Relaxed crystal structures

Ti3Ge7O20 (Cmmm), relaxed in r2SCAN:
{"group": "Cmmm", "cell": {"a": 6.332, "b": 6.32, "c": 14.528}, "sites": [["Ti", "2a", 0, 0, 0], ["Ti", "4l", 0, 0.5, 0.3001], ["Ge", "2c", 0.5, 0, 0.5], ["Ge", "4k", 0, 0, 0.2008], ["Ge", "4k", 0, 0, 0.4012], ["Ge", "4l", 0, 0.5, 0.0999], ["O", "4h", 0.195, 0, 0.5], ["O", "4i", 0, 0.3101, 0], ["O", "8n", 0, 0.3023, 0.1979], ["O", "8n", 0, 0.3034, 0.4024], ["O", "8o", 0.1975, 0, 0.1025], ["O", "8o", 0.1897, 0, 0.301]]}

Zr3Sn7O20 (Cmmm), relaxed in r2SCAN:
{"group": "Cmmm", "cell": {"a": 6.796, "b": 6.783, "c": 16.099}, "sites": [["Zr", "2a", 0, 0, 0], ["Zr", "4l", 0, 0.5, 0.3], ["Sn", "2c", 0.5, 0, 0.5], ["Sn", "4k", 0, 0, 0.2005], ["Sn", "4k", 0, 0, 0.4009], ["Sn", "4l", 0, 0.5, 0.0999], ["O", "4h", 0.1954, 0, 0.5], ["O", "4i", 0, 0.3081, 0], ["O", "8n", 0, 0.3037, 0.1989], ["O", "8n", 0, 0.3044, 0.4012], ["O", "8o", 0.1962, 0, 0.1013], ["O", "8o", 0.1918, 0, 0.3007]]}

Pb7Ti3O20 (Cmmm), relaxed in r2SCAN:
{"group": "Cmmm", "cell": {"a": 6.869, "b": 6.871, "c": 16.418}, "sites": [["Ti", "2a", 0, 0, 0], ["Ti", "4l", 0, 0.5, 0.2989], ["Pb", "2c", 0.5, 0, 0.5], ["Pb", "4k", 0, 0, 0.1987], ["Pb", "4k", 0, 0, 0.3948], ["Pb", "4l", 0, 0.5, 0.0987], ["O", "4h", 0.1924, 0, 0.5], ["O", "4i", 0, 0.289, 0], ["O", "8n", 0, 0.3142, 0.2065], ["O", "8n", 0, 0.3146, 0.3905], ["O", "8o", 0.1859, 0, 0.0914], ["O", "8o", 0.2115, 0, 0.2973]]}

Pb7Zr3O20 (Cmmm), relaxed in r2SCAN:
{"group": "Cmmm", "cell": {"a": 6.999, "b": 6.992, "c": 16.854}, "sites": [["Zr", "2a", 0, 0, 0], ["Zr", "4l", 0, 0.5, 0.2995], ["Pb", "2c", 0.5, 0, 0.5], ["Pb", "4k", 0, 0, 0.2001], ["Pb", "4k", 0, 0, 0.3985], ["Pb", "4l", 0, 0.5, 0.0992], ["O", "4h", 0.1938, 0, 0.5], ["O", "4i", 0, 0.3003, 0], ["O", "8n", 0, 0.3089, 0.2024], ["O", "8n", 0, 0.3093, 0.3964], ["O", "8o", 0.1911, 0, 0.097], ["O", "8o", 0.1997, 0, 0.2994]]}

GeO2 (P42/mnm), relaxed in r2SCAN:
{"group": "P4_2/mnm", "cell": {"a": 4.416, "c": 2.877}, "sites": [["Ge", "2a", 0, 0, 0], ["O", "4f", 0.306, 0.306, 0]]}

Ti7Ge3O20 (Cmmm), relaxed in r2SCAN:
{"group": "Cmmm", "cell": {"a": 6.421, "b": 6.427, "c": 14.688}, "sites": [["Ti", "2a", 0, 0, 0], ["Ti", "4k", 0, 0, 0.4008], ["Ti", "4l", 0, 0.5, 0.1009], ["Ti", "4l", 0, 0.5, 0.2995], ["Ge", "2c", 0.5, 0, 0.5], ["Ge", "4k", 0, 0, 0.2005], ["O", "4g", 0.3051, 0, 0], ["O", "4j", 0, 0.1998, 0.5], ["O", "8n", 0, 0.193, 0.103], ["O", "8n", 0, 0.1924, 0.2973], ["O", "8o", 0.3076, 0, 0.4031], ["O", "8o", 0.2997, 0, 0.2007]]}

Ti2GeO6 (P42/mnm), relaxed in r2SCAN:
{"group": "P4_2/mnm", "cell": {"a": 4.536, "c": 8.811}, "sites": [["Ge", "2a", 0, 0, 0], ["Ti", "4e", 0, 0, 0.3345], ["O", "4f", 0.3, 0.3, 0], ["O", "8j", 0.3075, 0.3075, 0.3383]]}
